Relaxed crystal structures

Tl2BeSiS4 (C2), relaxed in r2SCAN:
{"group": "C2", "cell": {"a": 7.103, "b": 11.057, "c": 5.428, "beta": 114.16}, "sites": [["Be", "2a", 0, 0, 0], ["Si", "2b", 0, 0.0054, 0.5], ["Tl", "2a", 0, 0.3664, 0], ["Tl", "2b", 0, 0.6455, 0.5], ["S", "4c", 0.18, 0.1064, 0.8493], ["S", "4c", 0.8201, 0.8985, 0.6467]]}

KBeInSiS4 (C2), relaxed in r2SCAN:
{"group": "C2", "cell": {"a": 7.536, "b": 10.69, "c": 5.412, "beta": 115.27}, "sites": [["Be", "2a", 0, 0, 0], ["Si", "2b", 0, 0.009, 0.5], ["K", "2a", 0, 0.3797, 0], ["In", "2b", 0, 0.6713, 0.5], ["S", "4c", 0.1716, 0.1105, 0.8583], ["S", "4c", 0.8307, 0.8935, 0.6393]]}

BeSi3H6 (P-1), relaxed in r2SCAN:
{"group": "P-1", "cell": {"a": 15.45, "b": 3.889, "c": 5.247, "alpha": 89.94, "beta": 91.31, "gamma": 83.4}, "sites": [["Si", "2i", 0.0364, 0.2333, 0.0697], ["Si", "2i", 0.1811, 0.1676, 0.9358], ["Si", "2i", 0.2543, 0.634, 0.0697], ["H", "2i", 0.0368, 0.2327, 0.3536], ["H", "2i", 0.1778, 0.1695, 0.6517], ["H", "2i", 0.2615, 0.6302, 0.353], ["H", "2i", 0.3442, 0.5932, 0.9698], ["Be", "2i", 0.5, 0.2502, 0.5], ["H", "2i", 0.4292, 0.0324, 0.4942], ["H", "2i", 0.4998, 0.4998, 0.7064]]}

BeH2 (Ibam), relaxed in r2SCAN:
{"group": "Ibam", "cell": {"a": 7.515, "b": 4.378, "c": 3.927}, "sites": [["Be", "4a", 0, 0, 0.25], ["H", "8j", 0.1016, 0.1751, 0]]}

Be3Si6H8F6 (C2), relaxed in r2SCAN:
{"group": "C2", "cell": {"a": 11.335, "b": 3.853, "c": 16.762, "beta": 84.19}, "sites": [["Si", "4c", 0.2648, 0.2499, 0.0374], ["Si", "4c", 0.1407, 0.25, 0.158], ["Si", "4c", 0.1713, 0.75, 0.2321], ["H", "4c", 0.3904, 0.2499, 0.0566], ["H", "4c", 0.016, 0.2499, 0.1372], ["H", "4c", 0.2958, 0.7499, 0.2529], ["H", "4c", 0.0914, 0.7495, 0.3082], ["Be", "2b", 0, 0.0041, 0.5], ["Be", "4c", 0.1667, 0.5042, 0.4998], ["F", "4c", 0.0905, 0.2541, 0.4517], ["F", "4c", 0.2574, 0.7542, 0.4517], ["F", "4c", 0.4237, 0.2542, 0.4519]]}

BeH2 (P-4m2), relaxed in r2SCAN:
{"group": "P-4m2", "cell": {"a": 2.427, "c": 4.121}, "sites": [["Be", "1a", 0, 0, 0], ["H", "2g", 0, 0.5, 0.1988]]}

BeH2 (Cmce), relaxed in r2SCAN:
{"group": "Cmce", "cell": {"a": 8.42, "b": 4.181, "c": 6.645}, "sites": [["Be", "8f", 0, 0.0759, 0.1425], ["H", "8f", 0, 0.4123, 0.1725], ["H", "8d", 0.1274, 0, 0]]}

Be2Si5H10 (P-1), relaxed in r2SCAN:
{"group": "P-1", "cell": {"a": 8.281, "b": 6.665, "c": 21.629, "alpha": 85.86, "beta": 88.63, "gamma": 90.16}, "sites": [["Si", "2i", 0.1093, 0.0787, 0.0219], ["Si", "2i", 0.2603, 0.564, 0.089], ["Si", "2i", 0.4113, 0.0498, 0.1562], ["Si", "2i", 0.5642, 0.5363, 0.2212], ["Si", "2i", 0.7148, 0.0198, 0.2884], ["Si", "2i", 0.0427, 0.4066, 0.0445], ["Si", "2i", 0.1942, 0.8924, 0.1112], ["Si", "2i", 0.3447, 0.3782, 0.1784], ["Si", "2i", 0.4955, 0.8625, 0.2453], ["Si", "2i", 0.6549, 0.3509, 0.3095], ["H", "2i", 0.2459, 0.0902, 0.9756], ["H", "2i", 0.3979, 0.5747, 0.0431], ["H", "2i", 0.549, 0.0622, 0.1103], ["H", "2i", 0.6969, 0.5523, 0.1733], ["H", "2i", 0.8511, 0.024, 0.2423], ["H", "2i", 0.9056, 0.3943, 0.0906], ["H", "2i", 0.0565, 0.881, 0.157], ["H", "2i", 0.208, 0.368, 0.2247], ["H", "2i", 0.3578, 0.8491, 0.2911], ["H", "2i", 0.5242, 0.3519, 0.3578], ["H", "2i", 0.7668, 0.9005, 0.3453], ["H", "2i", 0.7993, 0.4507, 0.3332], ["Be", "2i", 0.0354, 0.1405, 0.507], ["Be", "2i", 0.5355, 0.1403, 0.5071], ["Be", "2i", 0.2868, 0.3632, 0.4985], ["Be", "2i", 0.7849, 0.3506, 0.5155], ["H", "2i", 0.2037, 0.1782, 0.5025], ["H", "2i", 0.6983, 0.1675, 0.5241], ["H", "2i", 0.4539, 0.326, 0.5066], ["H", "2i", 0.9517, 0.3118, 0.5255], ["H", "2i", -0.016, 0.0445, 0.4518], ["H", "2i", 0.5263, 0.0282, 0.4514], ["H", "2i", 0.2605, 0.4947, 0.4424], ["H", "2i", 0.7589, 0.4816, 0.4594]]}

Be2In2Si2O7 (Pc), relaxed in r2SCAN:
{"group": "Pn", "cell": {"a": 4.883, "b": 9.638, "c": 8.189, "beta": 88.91}, "sites": [["In", "2a", 0, 0.3229, 0.667], ["In", "2a", 0.5392, 0.1878, 0.384], ["Si", "2a", -0.0225, 0.4255, 0.072], ["Si", "2a", 0.0406, 0.1019, 0.1401], ["Be", "2a", -0.0199, 0.5433, 0.3854], ["Be", "2a", 0.0545, -0.0211, 0.4765], ["O", "2a", -0.0374, 0.2672, 0.1408], ["O", "2a", 0.0962, 0.5279, 0.2111], ["O", "2a", 0.666, 0.4721, 1.0319], ["O", "2a", 0.172, 0.4308, 0.9087], ["O", "2a", 0.9436, 1.0496, 0.3218], ["O", "2a", 0.3656, 1.0815, 1.1105], ["O", "2a", 0.8673, 1.0248, 0.9994]]}

Be2Si6H11 (P-1), relaxed in r2SCAN:
{"group": "P-1", "cell": {"a": 8.13, "b": 6.715, "c": 23.341, "alpha": 81.74, "beta": 93.74, "gamma": 95.97}, "sites": [["Si", "2i", 0.1195, 0.0903, 0.0176], ["Si", "2i", 0.3, 0.5844, 0.0758], ["Si", "2i", 0.4816, 0.0794, 0.1332], ["Si", "2i", 0.6629, 0.5746, 0.191], ["Si", "2i", 0.8474, 0.072, 0.2459], ["Si", "2i", 0.0349, 0.5689, 0.3002], ["Si", "2i", 0.0612, 0.4043, 0.0403], ["Si", "2i", 0.2423, 0.8993, 0.098], ["Si", "2i", 0.4238, 0.3932, 0.1561], ["Si", "2i", 0.6058, 0.8895, 0.2135], ["Si", "2i", 0.7917, 0.3843, 0.2703], ["Si", "2i", -0.0235, 0.8796, 0.3243], ["H", "2i", 0.24, 0.1294, 0.9709], ["H", "2i", 0.4208, 0.6229, 0.0292], ["H", "2i", 0.602, 0.118, 0.0864], ["H", "2i", 0.7814, 0.6152, 0.1436], ["H", "2i", 0.9611, 0.1134, 0.1971], ["H", "2i", 0.1455, 0.6084, 0.2507], ["H", "2i", 0.94, 0.3653, 0.0868], ["H", "2i", 0.1215, 0.8615, 0.1446], ["H", "2i", 0.3039, 0.3525, 0.203], ["H", "2i", 0.4878, 0.8537, 0.261], ["H", "2i", 0.676, 0.3459, 0.3185], ["H", "2i", 0.8599, 0.8418, 0.3721], ["H", "2i", 0.1229, 0.451, 0.3496], ["H", "2i", 0.1294, 0.9951, 0.3452], ["Be", "2i", 0.5, 0.6497, 0.4927], ["Be", "2i", 0.0004, 0.6498, 0.4923], ["Be", "2i", 0.752, 0.8601, 0.4915], ["Be", "2i", 0.2542, 0.8568, 0.4933], ["H", "2i", 0.6214, 0.7679, 0.4577], ["H", "2i", 0.1262, 0.7646, 0.4587], ["H", "2i", 0.8826, 0.7487, 0.5162], ["H", "2i", 0.3839, 0.7452, 0.5186], ["H", "2i", 0.4293, 0.4886, 0.46], ["H", "2i", 0.9331, 0.488, 0.4594], ["H", "2i", 0.8051, 0.0562, 0.4589], ["H", "2i", 0.3069, 0.0523, 0.4606]]}

Be4Si11H21 (P-1), relaxed in r2SCAN:
{"group": "P-1", "cell": {"a": 8.124, "b": 6.719, "c": 21.899, "alpha": 89.87, "beta": 96.47, "gamma": 95.78}, "sites": [["Si", "2i", 0.9727, 0.1629, 0.0121], ["Si", "2i", 0.2176, 0.3602, 0.0501], ["Si", "2i", 0.4088, 0.8838, 0.1109], ["Si", "2i", 0.6005, 0.4081, 0.1722], ["Si", "2i", 0.7946, 0.9329, 0.2304], ["Si", "2i", 0.9921, 0.4572, 0.2878], ["Si", "2i", 0.1634, 0.6867, 0.0734], ["Si", "2i", 0.3552, 0.2097, 0.1352], ["Si", "2i", 0.5472, 0.7346, 0.196], ["Si", "2i", 0.7435, 0.258, 0.2563], ["Si", "2i", 0.938, 0.7803, 0.3135], ["H", "2i", 0.8593, 0.1477, 0.0612], ["H", "2i", 0.3306, 0.3745, 0.0008], ["H", "2i", 0.5211, 0.898, 0.0613], ["H", "2i", 0.7104, 0.4241, 0.122], ["H", "2i", 0.8996, 0.9488, 0.1786], ["H", "2i", 0.0931, 0.4714, 0.2351], ["H", "2i", 0.0502, 0.6734, 0.1226], ["H", "2i", 0.2434, 0.1934, 0.1849], ["H", "2i", 0.4376, 0.7237, 0.2464], ["H", "2i", 0.6364, 0.2449, 0.3074], ["H", "2i", 0.8301, 0.7675, 0.3642], ["H", "2i", 0.09, 0.3647, 0.34], ["H", "2i", 0.0948, 0.9056, 0.3356], ["Be", "2i", 0.4982, 0.6459, 0.4925], ["Be", "2i", 0.9985, 0.6457, 0.492], ["Be", "2i", 0.7501, 0.8555, 0.4913], ["Be", "2i", 0.2523, 0.8532, 0.4931], ["H", "2i", 0.6131, 0.747, 0.4555], ["H", "2i", 0.1177, 0.7442, 0.4565], ["H", "2i", 0.8845, 0.7557, 0.5178], ["H", "2i", 0.3861, 0.7537, 0.5201], ["H", "2i", 0.4223, 0.4687, 0.4576], ["H", "2i", 0.9256, 0.4677, 0.4569], ["H", "2i", 0.7982, 0.0337, 0.4565], ["H", "2i", 0.2999, 0.0307, 0.458]]}

Be4Si11H21 (P-1), relaxed in r2SCAN:
{"group": "P-1", "cell": {"a": 6.251, "b": 6.604, "c": 26.888, "alpha": 89.85, "beta": 89.28, "gamma": 90.42}, "sites": [["Si", "2i", 0.9524, 0.1672, 0.0077], ["Si", "2i", 0.2221, 0.3331, 0.0515], ["Si", "2i", 0.1255, 0.6671, 0.0669], ["Si", "2i", 0.3946, 0.8334, 0.1109], ["Si", "2i", 0.2987, 0.1677, 0.1262], ["Si", "2i", 0.5678, 0.3334, 0.1703], ["Si", "2i", 0.476, 0.6689, 0.1854], ["Si", "2i", 0.7506, 0.8338, 0.2277], ["Si", "2i", 0.6516, 0.1662, 0.2444], ["Si", "2i", 0.9241, 0.3352, 0.2865], ["Si", "2i", 0.8219, 0.6678, 0.3024], ["H", "2i", 0.756, 0.1656, 0.0396], ["H", "2i", 0.4188, 0.3351, 0.0198], ["H", "2i", 0.9286, 0.6644, 0.0986], ["H", "2i", 0.5908, 0.8358, 0.0789], ["H", "2i", 0.1012, 0.166, 0.1577], ["H", "2i", 0.7635, 0.3354, 0.1382], ["H", "2i", 0.2829, 0.6713, 0.2184], ["H", "2i", 0.9446, 0.8357, 0.1951], ["H", "2i", 0.4572, 0.1581, 0.277], ["H", "2i", 0.1164, 0.3382, 0.2536], ["H", "2i", 0.6197, 0.6666, 0.3322], ["H", "2i", 0.9788, 0.2242, 0.3329], ["H", "2i", 0.9867, 0.7803, 0.331], ["Be", "2i", 0.7903, 0.0016, 0.4479], ["Be", "2i", 0.2159, -0.0006, 0.4477], ["Be", "2i", 0.5043, 0.291, 0.4477], ["Be", "2i", 0.5016, 0.7098, 0.4478], ["H", "2i", 0.0041, 0.0007, 0.4265], ["H", "2i", 0.5044, 0.5006, 0.4274], ["H", "2i", 0.692, 0.1851, 0.4286], ["H", "2i", 0.3145, 0.1869, 0.4301], ["H", "2i", 0.694, 0.8141, 0.4306], ["H", "2i", 0.3164, 0.8161, 0.4286], ["H", "2i", 0.7909, 0.0067, 0.5001], ["H", "2i", 0.5081, 0.3042, 0.4999]]}

Be4Si11H21 (P-1), relaxed in r2SCAN:
{"group": "P-1", "cell": {"a": 8.366, "b": 6.676, "c": 21.335, "alpha": 85.92, "beta": 94.04, "gamma": 94.73}, "sites": [["Si", "2i", 0.9726, 0.161, 0.0126], ["Si", "2i", 0.2073, 0.3438, 0.0498], ["Si", "2i", 0.1524, 0.6663, 0.0744], ["Si", "2i", 0.3872, 0.8489, 0.1115], ["Si", "2i", 0.3325, 0.1708, 0.1367], ["Si", "2i", 0.5667, 0.3544, 0.1741], ["Si", "2i", 0.5116, 0.6768, 0.1987], ["Si", "2i", 0.7473, 0.8599, 0.2346], ["Si", "2i", 0.6935, 0.1813, 0.2606], ["Si", "2i", 0.93, 0.3666, 0.2944], ["Si", "2i", 0.8717, 0.6851, 0.321], ["H", "2i", 0.8592, 0.1369, 0.0639], ["H", "2i", 0.3207, 0.3674, 0.9984], ["H", "2i", 0.0389, 0.6429, 0.1257], ["H", "2i", 0.5009, 0.8722, 0.0603], ["H", "2i", 0.219, 0.1457, 0.188], ["H", "2i", 0.6797, 0.3792, 0.1226], ["H", "2i", 0.3986, 0.6549, 0.2502], ["H", "2i", 0.8571, 0.8856, 0.182], ["H", "2i", 0.5816, 0.1587, 0.3125], ["H", "2i", 1.038, 0.3904, 0.2415], ["H", "2i", 0.7566, 0.6602, 0.3715], ["H", "2i", 1.0144, 0.255, 0.3482], ["H", "2i", 1.0187, 0.8044, 0.3449], ["Be", "2i", 0.0281, 0.6436, 0.5098], ["Be", "2i", 0.529, 0.6428, 0.5101], ["Be", "2i", 0.2785, 0.8575, 0.512], ["Be", "2i", 0.7792, 0.8582, 0.509], ["H", "2i", 0.1819, 0.696, 0.5403], ["H", "2i", 0.6857, 0.6951, 0.5375], ["H", "2i", 0.4369, 0.8115, 0.5032], ["H", "2i", 0.9367, 0.8124, 0.4983], ["H", "2i", 0.0376, 0.5335, 0.4532], ["H", "2i", 0.5292, 0.5368, 0.4522], ["H", "2i", 0.2136, -0.0382, 0.4544], ["H", "2i", 0.7133, -0.0371, 0.4514]]}
